Relaxed surfaces of FeTi2O5 (Cmcm)

Miller indices refer to the conventional cell with roughly a = 3.8 Å, b = 9.7 Å, c = 10.1 Å. A slab's termination, or an adsorbate's site, needn't be the most stable one. Unless it was free, the lattice is the bulk crystal's, which may come from another functional.

A (011) slab with H added as an adsorbate (12 Fe, 1 H, 60 O and 24 Ti atoms, net moment 1 μB), relaxed in r2SCAN+U with the first 30 atoms held:
97
Lattice="7.4758 0 0 -3.7376 14.108 0 0 0 25.1981" pbc="T T F"
O -0.005 11.061 5.904
O 3.733 11.062 5.904
Ti -1.871 10.875 6.441
Ti 1.867 10.875 6.442
O -0.002 3.131 6.741
O 3.734 3.131 6.741
O 1.867 5.37 6.938
O 5.604 5.369 6.94
O -1.871 9.329 7.295
O 1.867 9.328 7.295
Ti -0.001 4.85 7.373
Ti 3.736 4.853 7.375
Fe -1.871 7.306 7.505
Fe 1.866 7.307 7.501
O -0.002 0.32 7.836
O 3.736 0.32 7.834
O -0.002 6.937 8.12
O 3.735 6.936 8.12
O -1.872 11.719 8.079
O 1.867 11.718 8.08
Fe -1.87 13.82 8.189
Fe 1.867 13.819 8.189
Ti -0.002 2.15 8.285
Ti 3.736 2.151 8.283
O 1.867 2.008 8.78
O 5.604 2.01 8.78
O 0 4.151 8.988
O 3.735 4.152 8.988
Ti -1.871 10.196 9.238
Ti 1.866 10.195 9.241
O -0.002 9.828 9.475
O 3.735 9.827 9.477
O -1.871 8.169 9.7
O 1.867 8.17 9.703
Ti -0.003 7.678 9.946
Ti 3.737 7.678 9.948
O -1.871 13.842 10.236
O 1.866 13.837 10.234
O -0.005 1.945 10.503
O 3.739 1.943 10.504
Ti 5.604 1.568 10.835
Ti 1.867 1.597 10.857
O -0.001 6.134 10.886
O 3.738 6.132 10.888
O -1.872 11.081 10.934
O 1.866 11.085 10.936
Fe 0.028 4.109 10.978
Fe 3.708 4.109 10.979
O 5.603 3.474 11.736
Fe -0.004 10.429 11.718
Fe 3.736 10.428 11.719
O 1.87 3.444 11.772
O -0.003 8.404 11.814
O 3.738 8.402 11.816
Ti -1.873 12.964 11.837
Ti 1.866 12.956 11.85
O -0.004 12.596 12.195
O 3.734 12.594 12.195
O 1.862 0.695 12.457
O 5.606 0.7 12.453
Ti 0.02 6.859 12.756
Ti 3.718 6.855 12.759
O 1.868 6.391 12.992
O 5.608 6.358 13.007
O 0.007 4.702 13.23
O 3.732 4.714 13.25
Ti 5.607 4.355 13.394
Ti 1.863 4.295 13.537
O 0.001 10.392 13.71
O 3.73 10.39 13.711
O -1.874 12.533 13.923
O 1.865 12.538 13.919
Ti -0.009 12.394 14.414
Ti 3.738 12.394 14.415
Fe 1.862 0.741 14.496
Fe 5.599 0.708 14.492
O 1.908 2.805 14.627
O 5.598 2.817 14.574
O 0.002 7.616 14.578
O 3.736 7.608 14.584
O -0.009 0.115 14.881
O 3.733 0.113 14.874
Fe -1.867 7.244 15.17
Fe 1.867 7.231 15.225
Ti 0 9.691 15.321
Ti 3.735 9.69 15.323
O 1.851 5.228 15.42
O 5.661 5.221 15.452
O -1.87 9.179 15.759
O 1.868 9.173 15.769
O -0.002 11.413 15.959
O 3.735 11.414 15.96
Ti 5.603 3.645 16.198
Ti 2.14 3.704 16.354
O 3.949 3.408 16.929
O -0.06 3.295 17.001
H -0.068 2.673 17.736

A (011) slab with H added as an adsorbate (12 Fe, 1 H, 60 O and 24 Ti atoms, net moment 1 μB), relaxed in r2SCAN+U with the first 30 atoms held:
97
Lattice="7.4758 0 0 -3.7376 14.108 0 0 0 25.1981" pbc="T T F"
O -0.005 11.061 5.904
O 3.733 11.062 5.904
Ti -1.871 10.875 6.441
Ti 1.867 10.875 6.442
O -0.002 3.131 6.741
O 3.734 3.131 6.741
O 1.867 5.37 6.938
O 5.604 5.369 6.94
O -1.871 9.329 7.295
O 1.867 9.328 7.295
Ti -0.001 4.85 7.373
Ti 3.736 4.853 7.375
Fe -1.871 7.306 7.505
Fe 1.866 7.307 7.501
O -0.002 0.32 7.836
O 3.736 0.32 7.834
O -0.002 6.937 8.12
O 3.735 6.936 8.12
O -1.872 11.719 8.079
O 1.867 11.718 8.08
Fe -1.87 13.82 8.189
Fe 1.867 13.819 8.189
Ti -0.002 2.15 8.285
Ti 3.736 2.151 8.283
O 1.867 2.008 8.78
O 5.604 2.01 8.78
O 0 4.151 8.988
O 3.735 4.152 8.988
Ti -1.871 10.196 9.238
Ti 1.866 10.195 9.241
O -0.002 9.827 9.469
O 3.736 9.834 9.475
O -1.873 8.172 9.703
O 1.869 8.172 9.7
Ti -0.002 7.681 9.944
Ti 3.735 7.674 9.943
O -1.854 13.83 10.23
O 1.851 13.828 10.233
O -0.01 1.924 10.47
O 3.743 1.921 10.486
Ti 5.608 1.628 10.848
Ti 1.864 1.67 10.859
O -0.001 6.139 10.886
O 3.736 6.132 10.886
O -1.861 11.077 10.939
O 1.858 11.077 10.942
Fe -0.007 4.103 10.992
Fe 3.744 4.096 10.99
O 1.868 3.424 11.713
Fe -0.004 10.419 11.712
Fe 3.739 10.398 11.667
O 5.604 3.412 11.768
O 0.006 8.404 11.811
O 3.728 8.397 11.811
Ti -1.867 12.989 11.802
Ti 1.864 12.972 11.815
O -0.003 12.604 12.224
O 3.739 12.562 12.183
O 1.824 0.706 12.455
O 5.65 0.691 12.456
Ti 0.004 6.846 12.754
Ti 3.731 6.833 12.751
O 1.869 6.403 13.05
O 5.604 6.433 13.037
O -0.05 4.745 13.18
O 3.783 4.743 13.188
Ti 1.863 4.345 13.547
Ti 5.608 4.372 13.498
O -0.006 10.402 13.715
O 3.742 10.378 13.704
O -1.898 12.594 13.969
O 1.897 12.579 13.957
Ti 3.74 12.231 14.316
Ti -0.002 12.383 14.405
Fe 1.958 0.811 14.457
Fe 5.526 0.808 14.452
O 0.001 7.644 14.597
O 3.734 7.646 14.601
O 5.617 2.827 14.685
O 1.843 2.8 14.771
O 3.745 0.107 14.855
O -0.008 0.195 15.07
Fe -1.865 7.239 15.187
Fe 1.863 7.229 15.201
Ti 3.736 9.634 15.34
Ti -0.001 9.683 15.324
O 5.608 5.23 15.434
O 1.855 5.237 15.539
O -1.88 9.185 15.784
O 1.878 9.186 15.782
O 3.736 11.396 15.925
H -0.008 0.12 16.032
O 0 11.414 15.955
Ti 5.599 3.699 16.319
Ti 1.859 3.701 16.368
O -0.035 3.482 16.902
O 3.756 3.504 16.888

A (011) slab (12 Fe, 60 O and 24 Ti atoms), relaxed in r2SCAN+U with the first 30 atoms held:
96
Lattice="7.4758 0 0 -3.7376 14.108 0 0 0 25.1981" pbc="T T F"
O -0.005 11.061 5.904
O 3.733 11.062 5.904
Ti -1.871 10.875 6.441
Ti 1.867 10.875 6.442
O -0.002 3.131 6.741
O 3.734 3.131 6.741
O 1.867 5.37 6.938
O 5.604 5.369 6.94
O -1.871 9.329 7.295
O 1.867 9.328 7.295
Ti -0.001 4.85 7.373
Ti 3.736 4.853 7.375
Fe -1.871 7.306 7.505
Fe 1.866 7.307 7.501
O -0.002 0.32 7.836
O 3.736 0.32 7.834
O -0.002 6.937 8.12
O 3.735 6.936 8.12
O -1.872 11.719 8.079
O 1.867 11.718 8.08
Fe -1.87 13.82 8.189
Fe 1.867 13.819 8.189
Ti -0.002 2.15 8.285
Ti 3.736 2.151 8.283
O 1.867 2.008 8.78
O 5.604 2.01 8.78
O 0 4.151 8.988
O 3.735 4.152 8.988
Ti -1.871 10.196 9.238
Ti 1.866 10.195 9.241
O -0.003 9.827 9.475
O 3.736 9.826 9.475
O -1.871 8.169 9.7
O 1.867 8.17 9.702
Ti -0.002 7.677 9.943
Ti 3.736 7.678 9.943
O -1.87 13.84 10.237
O 1.867 13.841 10.237
O -0.002 1.944 10.505
O 3.736 1.944 10.506
Ti 1.867 1.578 10.848
Ti 5.604 1.577 10.848
O -0.002 6.134 10.883
O 3.736 6.134 10.883
O -1.871 11.083 10.934
O 1.867 11.082 10.935
Fe -0.002 4.108 10.978
Fe 3.735 4.107 10.978
Fe -0.002 10.43 11.719
Fe 3.736 10.43 11.719
O 1.866 3.455 11.763
O 5.605 3.456 11.763
O -0.004 8.403 11.814
O 3.736 8.404 11.814
Ti -1.871 12.959 11.847
Ti 1.867 12.959 11.848
O -0.002 12.593 12.192
O 3.736 12.593 12.192
O 1.866 0.697 12.459
O 5.605 0.697 12.46
Ti -0.002 6.859 12.754
Ti 3.736 6.859 12.753
O 1.867 6.368 12.995
O 5.605 6.367 12.995
O -0.002 4.711 13.222
O 3.735 4.711 13.222
Ti 1.867 4.342 13.456
Ti 5.605 4.342 13.456
O -0.002 10.385 13.709
O 3.735 10.385 13.709
O -1.871 12.528 13.917
O 1.867 12.529 13.916
Ti -0.002 12.389 14.412
Ti 3.736 12.389 14.412
Fe 1.866 0.72 14.506
Fe 5.604 0.72 14.506
O 1.867 2.818 14.617
O 5.605 2.818 14.617
O -0.002 7.6 14.577
O 3.736 7.6 14.577
O -0.003 0.109 14.862
O 3.735 0.109 14.862
Fe -1.871 7.231 15.195
Fe 1.867 7.231 15.195
Ti -0.002 9.688 15.323
Ti 3.736 9.688 15.323
O 1.867 5.21 15.402
O 5.605 5.21 15.404
O -1.871 9.168 15.757
O 1.867 9.167 15.757
O -0.002 11.408 15.956
O 3.736 11.408 15.956
Ti 1.867 3.663 16.254
Ti 5.605 3.663 16.254
O -0.002 3.476 16.793
O 3.735 3.477 16.792
